Relaxed structures: Pnma NiGe(001) on I-42m Ag2ZnSnS4(001)

5 cells of NiGe(001) on 3 of Ag2ZnSnS4(001), with [100] along [100]; the film is strained by +2.5% and −4.5% in the plane and +1.2% along its normal. The learned potential PET-MAD placed the film on the substrate, for up to three pairs of terminations. DFT then relaxed up to 6 Å on each side of the interface, with the rest of the substrate held and the rest of the film rigid, and the same atoms of each slab alone.

The interface (24 Ag, 40 Ge, 40 Ni, 48 S, 12 Sn and 12 Zn atoms), relaxed in r2SCAN+rVV10:
176
Lattice="5.4507 0 0 0 16.352 0 0 0 48" pbc="T T F"
Ag 2.716 0.005 6.755
Ag 2.716 5.455 6.755
Ag 2.716 10.906 6.755
S 1.13 1.625 7.167
S 4.308 3.839 7.162
S 1.13 7.076 7.167
S 4.308 9.29 7.162
S 1.13 12.526 7.167
S 4.308 14.74 7.162
Sn 5.448 0.004 8.612
Zn 2.724 2.728 8.553
Sn 5.448 5.455 8.612
Zn 2.724 8.178 8.553
Sn 5.448 10.905 8.612
Zn 2.724 13.629 8.553
S 4.025 1.396 10.002
S 1.421 4.066 10.001
S 4.025 6.847 10.002
S 1.421 9.516 10.001
S 4.025 12.297 10.002
S 1.421 14.967 10.001
Ag 2.725 0 11.643
Ag 0 2.725 11.643
Ag 2.725 5.451 11.643
Ag 0 8.176 11.643
Ag 2.725 10.901 11.643
Ag 0 13.627 11.643
S 1.328 1.328 13.282
S 4.122 4.122 13.282
S 1.328 6.779 13.282
S 4.122 9.573 13.282
S 1.328 12.23 13.282
S 4.122 15.024 13.282
Zn 0 0 14.681
Sn 2.725 2.725 14.681
Zn 0 5.451 14.681
Sn 2.725 8.176 14.681
Zn 0 10.901 14.681
Sn 2.725 13.627 14.681
S 4.122 1.328 16.08
S 1.328 4.122 16.08
S 4.122 6.779 16.08
S 1.328 9.573 16.08
S 4.122 12.23 16.08
S 1.328 15.024 16.08
Ag 2.725 0 17.719
Ag 0 2.725 17.719
Ag 2.725 5.451 17.719
Ag 0 8.176 17.719
Ag 2.725 10.901 17.719
Ag 0 13.627 17.719
S 1.397 1.397 19.358
S 4.054 4.054 19.358
S 1.397 6.848 19.358
S 4.054 9.504 19.358
S 1.397 12.298 19.358
S 4.054 14.955 19.358
Sn 0 0 20.757
Zn 2.725 2.725 20.757
Sn 0 5.451 20.757
Zn 2.725 8.176 20.757
Sn 0 10.901 20.757
Zn 2.725 13.627 20.757
S 4.054 1.397 22.156
S 1.397 4.054 22.156
S 4.054 6.848 22.156
S 1.397 9.504 22.156
S 4.054 12.298 22.156
S 1.397 14.955 22.156
Ag 2.725 0 23.795
Ag 0 2.725 23.795
Ag 2.725 5.451 23.795
Ag 0 8.176 23.795
Ag 2.725 10.901 23.795
Ag 0 13.627 23.795
S 1.357 1.385 25.422
S 1.3 6.753 25.431
S 4.108 9.545 25.406
S 1.325 12.252 25.416
S 4.16 15.041 25.408
S 4.154 4.165 25.461
Zn 5.448 0.092 26.774
Sn 2.72 8.134 26.812
Zn 5.402 10.93 26.769
Sn 2.764 13.632 26.794
Sn 2.716 2.814 26.862
Zn 5.415 5.524 26.906
S 3.97 1.185 28.16
S 1.361 9.633 28.155
S 3.973 12.093 28.195
S 1.389 15.106 28.203
S 1.276 4.207 28.334
S 4.006 6.738 28.309
Ag 5.427 13.484 29.603
Ag 5.039 8.657 29.766
Ag 5.27 2.446 29.858
Ge 2.376 8.84 30.536
Ge 2.316 15.259 30.583
Ge 2.251 2.176 30.707
Ge 1.902 5.314 30.679
Ge 1.905 11.933 30.722
Ni 3.599 6.843 31.264
Ni 3.796 0.572 31.354
Ni 3.66 10.524 31.447
Ni 3.6 13.442 31.439
Ni 3.628 3.903 31.479
Ni 1.053 7.326 31.768
Ni 1.064 0.487 31.897
Ni 1.008 10.1 31.982
Ni 1.078 13.82 31.983
Ni 1.015 3.607 32.083
Ge 5.042 5.471 32.41
Ge 5.017 11.986 32.526
Ge 4.701 8.647 32.576
Ge 4.783 15.213 32.587
Ge 4.763 2.171 32.708
Ge 2.713 0.51 33.547
Ge 2.663 7.044 33.46
Ge 2.702 3.797 33.647
Ge 2.699 10.304 33.59
Ge 2.697 13.601 33.61
Ni 1.03 5.447 34.235
Ni 1.027 8.672 34.227
Ni 1.04 15.268 34.239
Ni 1.059 2.107 34.264
Ni 1.06 11.929 34.261
Ni 3.751 5.492 34.91
Ni 3.751 8.615 34.902
Ni 3.771 11.966 34.93
Ni 3.778 15.24 34.928
Ni 3.776 2.125 34.959
Ge 5.433 0.504 35.613
Ge 5.41 3.802 35.562
Ge 5.437 7.056 35.598
Ge 5.396 10.296 35.567
Ge 5.432 13.597 35.57
Ge 2.063 2.142 36.51
Ge 2.063 5.413 36.51
Ge 2.063 8.683 36.51
Ge 2.063 11.954 36.51
Ge 2.063 15.224 36.51
Ni 3.719 0.509 37.185
Ni 3.719 3.779 37.185
Ni 3.719 7.05 37.185
Ni 3.719 10.32 37.185
Ni 3.719 13.591 37.185
Ni 1.019 0.507 37.854
Ni 1.019 3.778 37.854
Ni 1.019 7.048 37.854
Ni 1.019 10.319 37.854
Ni 1.019 13.589 37.854
Ge 4.809 2.144 38.489
Ge 4.809 5.414 38.489
Ge 4.809 8.685 38.489
Ge 4.809 11.955 38.489
Ge 4.809 15.226 38.489
Ge 2.688 0.507 39.503
Ge 2.688 3.777 39.503
Ge 2.688 7.048 39.503
Ge 2.688 10.318 39.503
Ge 2.688 13.589 39.503
Ni 1.048 2.143 40.064
Ni 1.048 5.413 40.064
Ni 1.048 8.683 40.064
Ni 1.048 11.954 40.064
Ni 1.048 15.224 40.064
Ni 3.858 2.142 40.697
Ni 3.858 5.412 40.697
Ni 3.858 8.682 40.697
Ni 3.858 11.953 40.697
Ni 3.858 15.223 40.697
Ge 5.408 0.506 41.318
Ge 5.408 3.776 41.318
Ge 5.408 7.046 41.318
Ge 5.408 10.317 41.318
Ge 5.408 13.587 41.318

The strained slab of Pnma NiGe(001) alone (40 Ge and 40 Ni atoms), relaxed in r2SCAN+rVV10:
80
Lattice="5.4507 0 0 0 16.352 0 0 0 24" pbc="T T F"
Ge 2.008 2.153 6.611
Ge 2.413 5.4 6.622
Ge 2.45 11.947 6.614
Ge 1.831 8.69 6.708
Ge 1.926 15.28 6.758
Ni 3.608 0.521 7.448
Ni 3.657 3.6 7.373
Ni 3.619 13.81 7.39
Ni 3.582 7.307 7.452
Ni 3.586 10.052 7.455
Ni 1.036 3.934 7.942
Ni 1.055 6.764 7.938
Ni 1.056 10.616 7.949
Ni 1.043 13.357 7.921
Ni 1.069 0.629 8.099
Ge 5.152 8.682 8.367
Ge 4.697 5.424 8.509
Ge 4.679 11.955 8.504
Ge 4.982 15.259 8.47
Ge 4.855 2.145 8.616
Ge 2.707 3.789 9.549
Ge 2.693 13.604 9.547
Ge 2.73 0.519 9.639
Ge 2.664 7.043 9.583
Ge 2.681 10.341 9.592
Ni 1.01 5.382 10.217
Ni 1.051 8.707 10.243
Ni 1.009 11.989 10.216
Ni 1.044 15.19 10.234
Ni 1.054 2.218 10.253
Ni 3.797 2.174 10.936
Ni 3.779 5.429 10.895
Ni 3.758 8.68 10.903
Ni 3.779 11.983 10.894
Ni 3.785 15.209 10.922
Ge 5.441 0.514 11.547
Ge 5.43 3.807 11.6
Ge 5.43 7.056 11.55
Ge 5.415 10.335 11.552
Ge 5.434 13.591 11.588
Ge 2.073 2.155 12.492
Ge 2.073 5.425 12.492
Ge 2.073 8.696 12.492
Ge 2.073 11.966 12.492
Ge 2.073 15.237 12.492
Ni 3.728 0.522 13.168
Ni 3.728 3.792 13.168
Ni 3.728 7.062 13.168
Ni 3.728 10.333 13.168
Ni 3.728 13.603 13.168
Ni 1.028 0.52 13.836
Ni 1.028 3.791 13.836
Ni 1.028 7.061 13.836
Ni 1.028 10.331 13.836
Ni 1.028 13.602 13.836
Ge 4.819 2.156 14.472
Ge 4.819 5.427 14.472
Ge 4.819 8.697 14.472
Ge 4.819 11.968 14.472
Ge 4.819 15.238 14.472
Ge 2.697 0.519 15.485
Ge 2.697 3.79 15.485
Ge 2.697 7.06 15.485
Ge 2.697 10.331 15.485
Ge 2.697 13.601 15.485
Ni 1.057 2.155 16.046
Ni 1.057 5.426 16.046
Ni 1.057 8.696 16.046
Ni 1.057 11.966 16.046
Ni 1.057 15.237 16.046
Ni 3.867 2.154 16.679
Ni 3.867 5.425 16.679
Ni 3.867 8.695 16.679
Ni 3.867 11.965 16.679
Ni 3.867 15.236 16.679
Ge 5.418 0.518 17.301
Ge 5.418 3.789 17.301
Ge 5.418 7.059 17.301
Ge 5.418 10.329 17.301
Ge 5.418 13.6 17.301
